Relaxed surfaces of ZrB (Pnma)

Miller indices refer to the conventional cell with roughly a = 6.6 Å, b = 3.2 Å, c = 5.0 Å. A slab's termination, or an adsorbate's site, needn't be the most stable one. Unless it was free, the lattice is the bulk crystal's, which may come from another functional.

A (211) slab (20 B and 20 Zr atoms), relaxed in r2SCAN:
40
Lattice="6.0031 0 0 -2.4761 8.5893 0 0 0 24.5598" pbc="T T F"
Zr 0.159 0.232 7.584
B 0.904 2.593 7.819
Zr 2.807 4.174 8.04
B -0.434 7.288 8.126
Zr 3.037 1.015 8.163
B 4.037 6.488 8.439
B 5.291 2.342 8.567
Zr -0.16 4.815 8.572
Zr 1.846 7.072 9.461
B 5.05 0.927 9.693
B 3.811 5.509 9.933
Zr 1.157 2.37 10.176
Zr -1.156 7.859 10.307
B 2.181 4.685 10.362
B 3.433 0.646 10.601
Zr 4.14 3.112 10.692
Zr 0.092 5.35 11.718
B 0.825 7.808 11.808
B 2.056 3.79 12.047
Zr 5.373 0.641 12.264
Zr 3.106 6.092 12.296
B 0.42 2.943 12.513
Zr 2.384 1.384 12.842
B -0.825 7.514 12.751
Zr 4.34 3.622 13.868
B -0.957 6.088 13.959
B 0.295 2.049 14.198
Zr 1.156 7.464 14.253
Zr 1.319 4.364 14.384
B 4.668 1.224 14.627
B 3.429 5.807 14.867
Zr -1.846 8.251 15.099
Zr 2.636 1.919 15.988
B 3.188 4.392 15.993
B 4.442 0.245 16.121
Zr -0.561 5.718 16.397
B 0.434 8.035 16.434
Zr -0.331 2.559 16.52
B 1.572 4.141 16.74
Zr 2.318 6.501 16.976

A (101) slab (12 B and 12 Zr atoms), relaxed in r2SCAN with the first 8 atoms held:
24
Lattice="3.2536 0 0 0 8.326 0 0 0 26.0133" pbc="T T F"
Zr 0.813 2.512 11.513
B 2.44 4.46 11.831
B 0.813 0.009 12.05
B 2.44 0.836 12.538
B 0.813 4.71 12.757
Zr 2.44 6.658 13.075
Zr 2.44 3.277 14.101
Zr 0.813 0.624 14.5
Zr 0.813 7.698 7.51
B 2.44 1.135 7.929
B 0.813 5.279 8.251
B 2.44 5.982 8.446
B 0.813 1.527 8.539
Zr 2.44 3.49 8.836
Zr 2.44 0.174 10.132
Zr 0.813 5.875 10.531
Zr 0.813 5.543 15.529
B 2.44 7.486 15.833
B 0.813 3.048 16.063
B 2.44 3.875 16.556
B 0.813 7.741 16.712
Zr 2.44 1.365 17.104
Zr 2.44 6.362 18.039
Zr 0.813 3.728 18.431

A (210) slab (20 B and 20 Zr atoms), relaxed in r2SCAN:
40
Lattice="5.0449 0 0 0 9.2852 0 0 0 25.1903" pbc="T T F"
Zr 3.223 2.102 7.745
B 4.517 4.226 7.718
Zr 4.345 6.744 7.745
B 3.05 8.869 7.718
Zr 0.67 0.235 8.202
Zr 1.852 4.877 8.202
B 0.382 2.853 8.471
B 2.14 7.496 8.471
B 4.614 1.914 9.812
B 2.954 6.557 9.812
Zr 4.386 4.477 10.08
Zr 3.181 9.119 10.08
Zr 1.878 2.647 10.494
Zr 0.644 7.29 10.494
B 0.464 0.52 10.711
B 2.058 5.162 10.711
B 2.952 4.276 12.142
B 4.615 8.918 12.142
Zr 4.4 2.174 12.347
Zr 3.168 6.817 12.347
Zr 1.877 0.352 12.843
Zr 0.645 4.995 12.843
B 2.093 2.894 13.048
B 0.43 7.536 13.048
B 2.987 2.007 14.479
B 4.581 6.65 14.479
Zr 3.167 4.522 14.696
Zr 4.401 9.165 14.696
Zr 0.659 2.693 15.11
Zr 1.864 7.335 15.11
B 2.091 0.612 15.378
B 0.431 5.255 15.378
B 4.663 4.316 16.719
B 2.904 8.959 16.719
Zr 3.193 2.292 16.988
Zr 4.374 6.935 16.988
Zr 0.7 0.425 17.446
Zr 1.822 5.068 17.446
B 0.528 2.943 17.472
B 1.995 7.586 17.472

A (102) slab (20 B and 20 Zr atoms), relaxed in r2SCAN with the first 15 atoms held:
40
Lattice="3.2536 0 0 0 14.1751 0 0 0 26.4385" pbc="T T F"
B 0.813 10.667 11.867
B 0.813 0.168 12.215
Zr 0.813 2.721 12.408
Zr 0.813 6.255 12.381
Zr 2.44 8.912 12.75
Zr 2.44 12.446 12.722
B 2.44 0.823 12.916
B 2.44 4.5 13.264
B 0.813 4.477 14.224
B 0.813 8.154 14.572
Zr 0.813 0.065 14.738
Zr 0.813 10.707 14.766
Zr 2.44 2.722 15.107
Zr 2.44 6.256 15.08
B 2.44 8.809 15.274
Zr 0.813 0.931 7.741
Zr 0.813 4.401 7.722
B 0.813 12.574 7.763
Zr 2.44 10.797 7.896
Zr 2.44 7.11 8.077
B 2.44 13.22 8.232
B 2.44 2.667 8.574
B 0.813 2.679 9.507
B 0.813 6.365 9.831
Zr 0.813 8.924 10.024
Zr 0.813 12.46 10.122
Zr 2.44 4.466 10.332
Zr 2.44 0.922 10.393
B 2.44 6.994 10.542
B 2.44 10.691 10.901
B 2.44 12.476 15.575
B 0.813 12.445 16.5
B 0.813 1.728 16.807
B 0.813 5.775 16.999
Zr 0.813 8.131 17.091
B 2.44 2.231 17.45
Zr 2.44 10.802 17.409
Zr 2.44 14.077 17.45
B 2.44 5.579 17.476
Zr 0.813 3.753 18.147

A (203) slab (28 B and 28 Zr atoms), relaxed in r2SCAN with the first 21 atoms held:
56
Lattice="3.2536 0 0 0 22.2854 0 0 0 25.616" pbc="T T F"
B 2.44 13.79 11.205
B 2.44 17.482 11.162
Zr 2.44 11.23 11.282
Zr 0.813 5.038 11.597
Zr 2.44 7.72 11.683
Zr 0.813 1.528 11.998
B 0.813 17.561 12.118
B 0.813 21.254 12.075
B 2.44 3.386 12.661
B 2.44 21.979 12.704
Zr 2.44 19.42 12.781
Zr 0.813 13.228 13.097
Zr 2.44 15.91 13.182
Zr 0.813 9.717 13.498
B 0.813 3.466 13.618
B 0.813 7.158 13.575
B 2.44 7.884 14.203
B 2.44 11.576 14.16
Zr 2.44 5.325 14.281
Zr 0.813 21.418 14.596
Zr 2.44 1.814 14.682
Zr 0.813 21.462 7.502
B 0.813 18.931 7.812
Zr 2.44 17.186 8.148
B 2.44 0.839 8.22
B 2.44 19.617 8.205
Zr 0.813 10.894 8.671
Zr 2.44 13.612 8.74
B 0.813 1.119 8.889
Zr 0.813 7.436 9.048
B 0.813 4.907 9.256
Zr 2.44 3.01 9.514
B 2.44 5.569 9.578
B 2.44 9.263 9.704
Zr 0.813 19.141 10.166
Zr 2.44 21.782 10.221
Zr 0.813 15.63 10.476
B 0.813 9.375 10.622
B 0.813 13.065 10.559
Zr 0.813 17.855 14.982
B 0.813 11.674 15.057
B 0.813 15.328 15.064
B 2.44 19.723 15.602
B 2.44 16.055 15.702
Zr 2.44 13.503 15.786
Zr 0.813 7.432 16.07
Zr 2.44 10.151 16.16
B 0.813 5.083 16.267
B 0.813 0.988 16.48
B 0.813 19.775 16.528
B 2.44 4.919 16.745
B 2.44 1.557 17.066
Zr 2.44 21.51 17.294
Zr 0.813 15.557 17.524
Zr 0.813 3.157 17.574
Zr 2.44 18.182 17.574

A (112) slab (24 B and 24 Zr atoms), relaxed in r2SCAN:
48
Lattice="7.3795 0 0 -2.8691 7.7178 0 0 0 25.2448" pbc="T T F"
Zr 3.684 0.758 7.502
Zr -0.649 2.45 7.618
B -1.069 6.917 7.933
B 4.302 3.091 8.064
Zr 0.876 5.429 8.104
B 1.283 0.833 8.219
B 3.367 4.527 8.246
Zr 3.8 7.122 8.16
Zr 5.488 4.757 9.339
Zr 2.275 2.772 9.386
B 0.247 1.275 9.612
B 2.869 5.336 9.706
B 1.86 6.848 9.852
B -0.146 3.059 9.985
Zr 5.179 1.615 10.089
Zr -0.611 7.448 10.185
Zr 0.936 5.019 11.313
Zr 3.903 6.942 11.352
B -1.151 3.541 11.466
B 1.458 7.5 11.615
B 3.268 1.366 11.778
B -1.524 5.347 11.865
Zr 0.788 1.944 12.032
Zr 3.771 3.868 11.985
Zr 5.363 1.423 13.213
Zr -0.488 7.217 13.26
B 4.807 5.738 13.38
B 2.884 2.001 13.467
B 1.825 3.585 13.63
B 4.434 7.544 13.779
Zr -0.62 4.143 13.893
Zr 2.347 6.066 13.932
Zr 3.894 3.637 15.06
Zr 0.973 1.752 15.156
B 6.297 0.308 15.26
B 1.423 4.237 15.393
B 0.414 5.749 15.539
B 5.904 2.092 15.632
Zr 3.877 0.595 15.859
Zr -2.205 6.328 15.906
B 4.869 2.535 17.025
B -0.085 6.558 16.998
Zr -0.517 3.963 17.085
Zr 2.406 5.656 17.141
B 1.85 0.276 17.18
B 4.352 4.168 17.312
Zr 6.801 0.917 17.626
Zr 2.468 2.609 17.742

A (102) slab (20 B and 20 Zr atoms), relaxed in r2SCAN:
40
Lattice="3.2536 0 0 0 14.1751 0 0 0 25.8266" pbc="T T F"
Zr 2.44 2.753 8.018
Zr 0.813 10.55 8.044
B 0.813 0.985 8.077
B 0.813 4.618 8.094
Zr 0.813 7.099 8.084
Zr 2.44 13.391 8.283
B 2.44 5.224 8.562
B 2.44 8.842 8.922
B 0.813 8.848 9.853
B 0.813 12.566 10.139
Zr 0.813 0.956 10.432
Zr 0.813 4.412 10.457
Zr 2.44 7.071 10.732
Zr 2.44 10.663 10.651
B 2.44 13.209 10.804
B 2.44 2.692 11.366
B 0.813 2.69 12.291
B 0.813 6.351 12.561
Zr 0.813 8.895 12.701
Zr 0.813 12.451 12.67
Zr 2.44 4.477 13.126
Zr 2.44 0.921 13.156
B 2.44 7.02 13.266
B 2.44 10.681 13.536
B 0.813 10.68 14.46
B 0.813 0.163 15.023
Zr 0.813 6.3 15.094
Zr 0.813 2.709 15.176
Zr 2.44 8.959 15.37
Zr 2.44 12.415 15.394
B 2.44 0.806 15.688
B 2.44 4.524 15.974
B 0.813 4.53 16.905
B 0.813 8.147 17.265
Zr 0.813 14.156 17.543
Zr 2.44 6.273 17.743
B 2.44 8.754 17.732
B 2.44 12.386 17.75
Zr 2.44 2.822 17.783
Zr 0.813 10.619 17.809

A (101) slab (24 B and 24 Zr atoms), relaxed in r2SCAN with the first 18 atoms held:
48
Lattice="3.2536 0 0 0 16.6519 0 0 0 27.04" pbc="T T F"
Zr 2.44 3.277 11.513
Zr 2.44 11.603 11.513
Zr 0.813 0.624 11.912
Zr 0.813 8.95 11.912
Zr 0.813 5.569 12.939
Zr 0.813 13.895 12.939
B 2.44 7.517 13.256
B 2.44 15.843 13.256
B 0.813 3.066 13.475
B 0.813 11.391 13.475
B 2.44 3.892 13.963
B 2.44 12.218 13.963
B 0.813 7.767 14.183
B 0.813 16.093 14.183
Zr 2.44 1.389 14.5
Zr 2.44 9.715 14.5
Zr 2.44 6.334 15.527
Zr 2.44 14.66 15.527
Zr 2.44 0.164 7.574
Zr 0.813 14.205 7.98
Zr 0.813 5.84 8.073
Zr 0.813 2.514 8.9
Zr 0.813 10.873 8.94
B 2.44 4.437 9.289
B 2.44 12.779 9.289
B 0.813 0.015 9.456
B 0.813 8.429 9.563
B 2.44 0.84 9.948
B 2.44 9.192 9.861
B 0.813 4.703 10.181
B 0.813 13.044 10.171
Zr 2.44 6.689 10.401
Zr 2.44 14.996 10.475
Zr 0.813 3.715 15.922
Zr 0.813 12.045 15.884
Zr 0.813 0.323 17.045
Zr 0.813 8.701 17.219
B 2.44 2.303 17.258
B 2.44 10.672 17.448
B 0.813 6.183 17.604
B 0.813 14.492 17.578
B 2.44 6.905 17.801
B 2.44 15.243 17.874
B 0.813 11.051 18.073
B 0.813 2.592 18.154
Zr 2.44 4.469 18.486
Zr 2.44 12.812 18.538
Zr 2.44 1.161 19.359

A (301) slab (24 B and 24 Zr atoms), relaxed in r2SCAN:
48
Lattice="3.2536 0 0 0 16.5205 0 0 0 25.8015" pbc="T T F"
Zr 2.44 1.79 7.579
Zr 0.813 4.491 7.682
B 2.44 15.86 7.783
B 0.813 7.554 8.055
B 2.44 8.266 8.08
Zr 2.44 11.269 8.087
Zr 0.813 14.001 8.104
B 0.813 16.472 8.201
B 2.44 3.832 9.466
Zr 2.44 6.343 9.466
Zr 0.813 9.243 9.686
B 0.813 12.064 9.816
B 2.44 13.016 9.841
B 0.813 4.493 10.139
Zr 0.813 2.014 10.179
Zr 2.44 15.894 10.168
B 2.44 8.604 11.573
Zr 2.44 11.109 11.559
Zr 0.813 13.773 11.695
B 0.813 0.171 11.944
B 2.44 1.124 11.973
Zr 2.44 3.989 12.042
Zr 0.813 6.725 12.169
B 0.813 9.248 12.237
B 2.44 13.17 13.564
Zr 2.44 15.694 13.633
Zr 0.813 1.909 13.76
B 0.813 4.774 13.829
B 2.44 5.727 13.858
Zr 2.44 8.646 14.107
Zr 0.813 11.31 14.243
B 0.813 13.815 14.229
Zr 2.44 3.885 15.622
Zr 0.813 6.524 15.634
B 2.44 1.405 15.662
B 0.813 9.403 15.96
B 2.44 10.355 15.986
Zr 2.44 13.175 16.115
B 0.813 2.067 16.336
Zr 0.813 16.075 16.336
B 2.44 5.947 17.6
Zr 2.44 8.418 17.697
Zr 0.813 11.15 17.715
B 0.813 14.153 17.721
B 2.44 14.865 17.746
B 0.813 6.559 18.018
Zr 2.44 1.407 18.12
Zr 0.813 4.109 18.222

A (203) slab (28 B and 28 Zr atoms), relaxed in r2SCAN with the first 20 atoms held:
56
Lattice="3.2536 0 0 0 22.2854 0 0 0 25.1805" pbc="T T F"
Zr 2.44 15.91 10.584
Zr 0.813 9.717 10.9
B 0.813 3.466 11.02
B 0.813 7.158 10.977
B 2.44 7.884 11.606
B 2.44 11.576 11.563
Zr 2.44 5.325 11.683
Zr 0.813 21.418 11.998
Zr 2.44 1.814 12.084
Zr 0.813 17.907 12.399
B 0.813 11.656 12.519
B 0.813 15.348 12.476
B 2.44 16.074 13.105
B 2.44 19.766 13.062
Zr 2.44 13.515 13.182
Zr 0.813 7.322 13.498
Zr 2.44 10.004 13.583
Zr 0.813 3.812 13.899
B 0.813 1.252 13.976
B 0.813 19.845 14.019
Zr 0.813 19.099 7.579
Zr 2.44 21.743 7.651
Zr 0.813 15.648 7.948
B 0.813 13.164 8.199
Zr 2.44 11.279 8.36
B 0.813 9.509 8.555
B 2.44 13.814 8.585
B 2.44 17.466 8.61
Zr 0.813 4.93 9.036
Zr 2.44 7.761 9.041
Zr 0.813 1.532 9.386
B 0.813 17.566 9.532
B 0.813 21.258 9.475
B 2.44 3.38 10.117
B 2.44 21.978 10.105
Zr 2.44 19.432 10.176
Zr 0.813 13.23 10.565
B 2.44 1.98 14.605
B 2.44 5.67 14.551
Zr 2.44 21.697 14.668
Zr 0.813 15.573 14.957
Zr 2.44 18.23 15.055
B 0.813 5.78 15.472
B 0.813 9.466 15.619
Zr 0.813 12.029 15.632
B 2.44 10.125 15.927
Zr 2.44 7.604 16.139
B 2.44 13.921 16.264
Zr 0.813 1.386 16.548
Zr 2.44 4.182 16.513
B 0.813 14.186 16.93
B 0.813 17.698 17.03
B 2.44 21.947 16.995
Zr 0.813 20.204 17.247
B 2.44 18.332 17.419
Zr 2.44 15.846 17.677

A (302) slab (28 B and 28 Zr atoms), relaxed in r2SCAN with the first 20 atoms held:
56
Lattice="3.2536 0 0 0 20.1132 0 0 0 26.6878" pbc="T T F"
Zr 2.44 3.519 11.603
Zr 2.44 8.569 11.622
B 0.813 1.547 11.681
B 0.813 16.912 11.926
B 2.44 17.819 12.239
Zr 0.813 6.049 12.542
B 2.44 13.071 12.484
Zr 0.813 11.099 12.562
Zr 2.44 0.411 13.284
B 0.813 13.502 13.342
Zr 2.44 15.474 13.264
B 0.813 8.753 13.587
B 2.44 9.661 13.9
B 2.44 4.913 14.145
Zr 0.813 2.941 14.223
Zr 0.813 18.004 14.204
Zr 2.44 7.315 14.926
Zr 2.44 12.365 14.945
B 0.813 5.343 15.004
B 0.813 0.595 15.249
Zr 0.813 15.472 7.615
B 2.44 17.318 7.718
Zr 2.44 19.701 8.245
B 0.813 17.78 8.305
Zr 2.44 4.68 8.382
B 0.813 13.237 8.788
B 2.44 13.941 8.834
Zr 0.813 7.24 9.144
Zr 0.813 2.229 9.27
B 2.44 9.119 9.289
B 0.813 9.617 9.765
Zr 2.44 11.583 9.77
Zr 2.44 16.689 10.029
B 0.813 4.941 10.269
B 2.44 5.844 10.566
B 2.44 1.123 10.846
Zr 0.813 19.258 10.848
Zr 0.813 14.211 10.937
B 2.44 1.488 15.584
Zr 0.813 9.89 15.811
B 2.44 16.841 15.786
Zr 0.813 14.89 15.88
Zr 2.44 4.145 16.532
B 0.813 17.269 16.597
Zr 2.44 19.249 16.598
B 0.813 12.578 16.914
B 2.44 13.484 17.218
Zr 0.813 1.732 17.472
B 2.44 8.823 17.588
Zr 0.813 6.86 17.808
B 0.813 9.323 18.115
Zr 2.44 16.21 18.176
Zr 2.44 11.163 18.328
B 0.813 4.556 18.362
B 2.44 5.174 18.604
Zr 0.813 13.736 19.091

A (111) slab (20 B and 20 Zr atoms), relaxed in r2SCAN:
40
Lattice="6.0031 0 0 1.7635 7.1657 0 0 0 26.957" pbc="T T F"
B 6.38 4.616 7.754
Zr 5.358 2.49 7.967
B 3.349 1.049 8.189
Zr 2.332 3.333 8.276
Zr 4.439 5.832 8.531
Zr 7.32 6.647 8.867
B 1.747 0.973 8.972
B 6.291 4.34 9.467
B 4.694 3.71 10.055
Zr 3.646 1.421 10.496
B 3.296 7.097 10.456
Zr 0.624 2.278 10.812
Zr 2.585 4.732 11.045
B 7.669 7.076 11.404
Zr 5.586 5.616 11.47
B 4.526 3.335 11.895
B 2.902 2.664 12.568
Zr 1.845 0.367 12.98
B 1.534 6.051 12.995
Zr 4.852 1.253 13.335
Zr 6.816 3.688 13.622
Zr 3.82 4.575 13.977
B 5.894 6.056 13.962
B 2.763 2.277 14.389
B 1.139 1.606 15.062
Zr 1.842 6.491 15.487
B 5.763 5.03 15.553
Zr 3.08 0.209 15.912
Zr 5.041 2.663 16.145
Zr 2.019 3.52 16.461
B 4.133 5.009 16.501
B 0.971 1.231 16.902
B 5.377 0.601 17.49
B 3.918 3.968 17.985
Zr 6.112 5.46 18.09
Zr 2.99 6.275 18.426
Zr 3.333 1.609 18.681
B 2.316 3.892 18.768
Zr 6.31 2.452 18.99
B 5.288 0.325 19.203
